Relaxed structures: Pm-3m FeNi3(111) on Fm-3m Ni(111)

1 cell of FeNi3(111) on 4 of Ni(111), with [1-10] along [10-1]; the film is strained by −1.0% and −1.0% in the plane and +1.1% along its normal. The learned potential PET-MAD placed the film on the substrate, for up to three pairs of terminations. DFT then relaxed up to 6 Å on each side of the interface, with the rest of the substrate held and the rest of the film rigid, and the same atoms of each slab alone.

The interface (6 Fe and 42 Ni atoms), relaxed in r2SCAN+rVV10:
48
Lattice="4.9059 0 0 -2.4529 4.2486 0 0 0 35.84" pbc="T T F"
Ni 1.226 0.708 6.813
Ni 3.679 0.708 6.813
Ni 0 2.832 6.813
Ni 2.453 2.832 6.813
Ni 0 1.416 8.816
Ni 2.453 1.416 8.816
Ni -1.227 3.541 8.816
Ni 1.226 3.541 8.816
Ni 0 0 10.819
Ni 2.453 0 10.819
Ni -1.227 2.124 10.819
Ni 1.226 2.124 10.819
Ni 1.224 0.709 12.816
Ni 3.675 0.709 12.817
Ni -0.003 2.835 12.817
Ni 2.45 2.834 12.832
Ni -0.001 1.417 14.797
Ni 2.45 1.417 14.823
Ni -1.229 3.541 14.823
Ni 1.224 3.542 14.825
Ni 2.449 0.001 16.805
Ni 4.901 0.003 16.827
Ni 1.221 2.125 16.826
Ni 3.678 2.124 16.826
Ni 1.222 0.708 18.834
Ni 3.672 0.709 18.835
Ni -0.007 2.835 18.835
Fe 2.448 2.833 18.835
Fe -0.006 1.417 20.835
Ni 2.447 1.415 20.862
Ni -1.232 3.541 20.862
Ni 1.221 3.54 20.862
Ni 4.9 0 22.886
Ni 1.22 2.123 22.886
Ni 3.674 2.124 22.886
Fe -0.005 4.248 22.888
Ni 1.218 0.709 24.914
Ni 3.671 0.709 24.914
Ni -0.009 2.834 24.914
Fe 2.444 2.834 24.914
Fe -0.009 1.417 26.96
Ni 2.444 1.417 26.96
Ni -1.235 3.542 26.96
Ni 1.218 3.542 26.96
Fe 2.444 0.001 29.006
Ni 4.897 0.001 29.006
Ni 1.218 2.126 29.006
Ni 3.671 2.126 29.006

The strained slab of Pm-3m FeNi3(111) alone (6 Fe and 18 Ni atoms), relaxed in r2SCAN+rVV10:
24
Lattice="4.9059 0 0 -2.4529 4.2486 0 0 0 24" pbc="T T F"
Fe 2.461 2.823 6.935
Ni 1.228 0.703 6.953
Ni 3.695 0.703 6.954
Ni 0.008 2.815 6.954
Fe 0.009 1.406 8.917
Ni 2.462 1.407 8.959
Ni -1.218 3.53 8.959
Ni 1.237 3.53 8.959
Ni 1.226 2.118 10.986
Ni 3.682 2.118 10.987
Fe 0.001 4.243 10.989
Ni 2.454 4.245 10.986
Ni 1.228 0.703 13.023
Ni 3.681 0.703 13.023
Ni 0.001 2.827 13.023
Fe 2.454 2.827 13.023
Fe 0.001 1.411 15.069
Ni 2.454 1.411 15.069
Ni -1.225 3.535 15.069
Ni 1.228 3.535 15.069
Ni 1.228 2.119 17.115
Ni 3.681 2.119 17.115
Fe 0.001 4.243 17.115
Ni 2.454 4.243 17.115
